Relaxed crystal structures

CoRu (Pmma), relaxed in r2SCAN:
{"group": "Pmma", "cell": {"a": 4.134, "b": 2.654, "c": 4.422}, "sites": [["Co", "2e", 0.25, 0, 0.1644], ["Ru", "2f", 0.25, 0.5, 0.6747]]}

VCoRuGa (F-43m), relaxed in r2SCAN:
{"group": "F-43m", "cell": {"a": 5.879}, "sites": [["Ga", "4a", 0, 0, 0], ["V", "4b", 0.5, 0.5, 0.5], ["Co", "4c", 0.25, 0.25, 0.25], ["Ru", "4d", 0.75, 0.75, 0.75]]}

MnCoRuSn (F-43m), relaxed in r2SCAN:
{"group": "F-43m", "cell": {"a": 6.145}, "sites": [["Sn", "4a", 0, 0, 0], ["Mn", "4b", 0.5, 0.5, 0.5], ["Co", "4c", 0.25, 0.25, 0.25], ["Ru", "4d", 0.75, 0.75, 0.75]]}

Co3Ru3In2Al4 (P4/mmm), relaxed in r2SCAN:
{"group": "P4/mmm", "cell": {"a": 4.213, "c": 9.182}, "sites": [["In", "2f", 0, 0.5, 0], ["Co", "2g", 0, 0, 0.1908], ["Ru", "2h", 0.5, 0.5, 0.1889], ["Al", "4i", 0, 0.5, 0.3447], ["Ru", "1b", 0, 0, 0.5], ["Co", "1d", 0.5, 0.5, 0.5]]}

Co15Ru15In2Al28 (P4/mmm), relaxed in r2SCAN:
{"group": "P4/mmm", "cell": {"a": 4.137, "c": 44.216}, "sites": [["In", "2f", 0, 0.5, 0], ["Co", "2g", 0, 0, 0.0407], ["Ru", "2h", 0.5, 0.5, 0.04], ["Al", "4i", 0, 0.5, 0.073], ["Ru", "2g", 0, 0, 0.1059], ["Co", "2h", 0.5, 0.5, 0.1055], ["Al", "4i", 0, 0.5, 0.1384], ["Co", "2g", 0, 0, 0.1714], ["Ru", "2h", 0.5, 0.5, 0.1713], ["Al", "4i", 0, 0.5, 0.2044], ["Ru", "2g", 0, 0, 0.2371], ["Co", "2h", 0.5, 0.5, 0.2371], ["Al", "4i", 0, 0.5, 0.2698], ["Co", "2g", 0, 0, 0.3028], ["Ru", "2h", 0.5, 0.5, 0.3028], ["Al", "4i", 0, 0.5, 0.3358], ["Ru", "2g", 0, 0, 0.3686], ["Co", "2h", 0.5, 0.5, 0.3686], ["Al", "4i", 0, 0.5, 0.4013], ["Co", "2g", 0, 0, 0.4343], ["Ru", "2h", 0.5, 0.5, 0.4343], ["Al", "4i", 0, 0.5, 0.4673], ["Ru", "1b", 0, 0, 0.5], ["Co", "1d", 0.5, 0.5, 0.5]]}

Co9Ru9InGaAl16 (Pmmm), relaxed in r2SCAN:
{"group": "Pmmm", "cell": {"a": 4.143, "b": 4.131, "c": 26.503}, "sites": [["In", "1e", 0, 0.5, 0], ["Ga", "1b", 0.5, 0, 0], ["Co", "2q", 0, 0, 0.062], ["Ru", "2t", 0.5, 0.5, 0.0612], ["Al", "2r", 0, 0.5, 0.1168], ["Al", "2s", 0.5, 0, 0.1165], ["Ru", "2q", 0, 0, 0.1713], ["Co", "2t", 0.5, 0.5, 0.1709], ["Al", "2r", 0, 0.5, 0.2257], ["Al", "2s", 0.5, 0, 0.2256], ["Co", "2q", 0, 0, 0.2807], ["Ru", "2t", 0.5, 0.5, 0.2806], ["Al", "2r", 0, 0.5, 0.3358], ["Al", "2s", 0.5, 0, 0.3358], ["Ru", "2q", 0, 0, 0.3903], ["Co", "2t", 0.5, 0.5, 0.3903], ["Al", "2r", 0, 0.5, 0.4449], ["Al", "2s", 0.5, 0, 0.4449], ["Co", "1c", 0, 0, 0.5], ["Ru", "1h", 0.5, 0.5, 0.5]]}

Co2Ru2GaAl3 (P4/nmm), relaxed in r2SCAN:
{"group": "P4/nmm", "origin": 1, "cell": {"a": 4.123, "c": 11.655}, "sites": [["Ga", "2a", 0, 0, 0], ["Al", "2b", 0, 0, 0.5], ["Al", "4f", 0, 0, 0.2514], ["Co", "2c", 0, 0.5, 0.1255], ["Ru", "2c", 0, 0.5, 0.3756], ["Co", "2c", 0, 0.5, 0.6245], ["Ru", "2c", 0, 0.5, 0.8748]]}

Co8Ru8InAl15 (P4/nmm), relaxed in r2SCAN:
{"group": "P4/nmm", "origin": 1, "cell": {"a": 4.139, "c": 47.156}, "sites": [["In", "2a", 0, 0, 0], ["Al", "2b", 0, 0, 0.5], ["Al", "4f", 0, 0, 0.0683], ["Al", "4f", 0, 0, 0.1299], ["Al", "4f", 0, 0, 0.1916], ["Al", "4f", 0, 0, 0.2533], ["Al", "4f", 0, 0, 0.3149], ["Al", "4f", 0, 0, 0.3766], ["Al", "4f", 0, 0, 0.4383], ["Co", "2c", 0, 0.5, 0.0377], ["Ru", "2c", 0, 0.5, 0.0992], ["Co", "2c", 0, 0.5, 0.1607], ["Ru", "2c", 0, 0.5, 0.2224], ["Co", "2c", 0, 0.5, 0.2841], ["Ru", "2c", 0, 0.5, 0.3458], ["Co", "2c", 0, 0.5, 0.4075], ["Ru", "2c", 0, 0.5, 0.4692], ["Co", "2c", 0, 0.5, 0.5308], ["Ru", "2c", 0, 0.5, 0.5925], ["Co", "2c", 0, 0.5, 0.6542], ["Ru", "2c", 0, 0.5, 0.7159], ["Co", "2c", 0, 0.5, 0.7776], ["Ru", "2c", 0, 0.5, 0.8393], ["Co", "2c", 0, 0.5, 0.901], ["Ru", "2c", 0, 0.5, 0.9622]]}

CoRuAl2 (P4/mmm), relaxed in r2SCAN:
{"group": "P4/mmm", "cell": {"a": 2.928, "c": 5.797}, "sites": [["Co", "1a", 0, 0, 0], ["Ru", "1b", 0, 0, 0.5], ["Al", "2h", 0.5, 0.5, 0.2423]]}

ScCo8Ru8InAl14 (P-4m2), relaxed in r2SCAN:
{"group": "P-4m2", "cell": {"a": 4.158, "c": 23.766}, "sites": [["In", "1a", 0, 0, 0], ["Sc", "1b", 0.5, 0.5, 0], ["Al", "1c", 0.5, 0.5, 0.5], ["Al", "1d", 0, 0, 0.5], ["Al", "2e", 0, 0, 0.1339], ["Al", "2f", 0.5, 0.5, 0.1332], ["Al", "2e", 0, 0, 0.2557], ["Al", "2f", 0.5, 0.5, 0.2557], ["Al", "2e", 0, 0, 0.378], ["Al", "2f", 0.5, 0.5, 0.378], ["Co", "2g", 0, 0.5, 0.0736], ["Ru", "2g", 0, 0.5, 0.1948], ["Co", "2g", 0, 0.5, 0.3168], ["Ru", "2g", 0, 0.5, 0.439], ["Co", "2g", 0, 0.5, 0.561], ["Ru", "2g", 0, 0.5, 0.6832], ["Co", "2g", 0, 0.5, 0.8053], ["Ru", "2g", 0, 0.5, 0.926]]}
